Relaxed crystal structures

LaCoN3 (P21/c), relaxed in r2SCAN:
{"group": "P2_1/n", "cell": {"a": 6.022, "b": 5.657, "c": 9.847, "beta": 114.87}, "sites": [["La", "4e", 0.0242, 0.5799, 0.186], ["Co", "4e", 0.1721, -0.0255, -0.0253], ["N", "4e", 0.1092, 0.2181, 0.0874], ["N", "4e", 0.4485, 0.8186, 0.0897], ["N", "4e", 0.6688, 0.8482, 0.1257]]}

LaVN3 (P21/c), relaxed in r2SCAN:
{"group": "P2_1/n", "cell": {"a": 5.611, "b": 7.606, "c": 7.155, "beta": 95.7}, "sites": [["La", "4e", 0.7295, 0.3281, 0.154], ["V", "4e", 0.1761, 0.0363, 0.1266], ["N", "4e", 0.0006, 0.1633, 0.9449], ["N", "4e", 0.5048, 0.0298, 1.0971], ["N", "4e", 0.0632, 0.0924, 0.33]]}
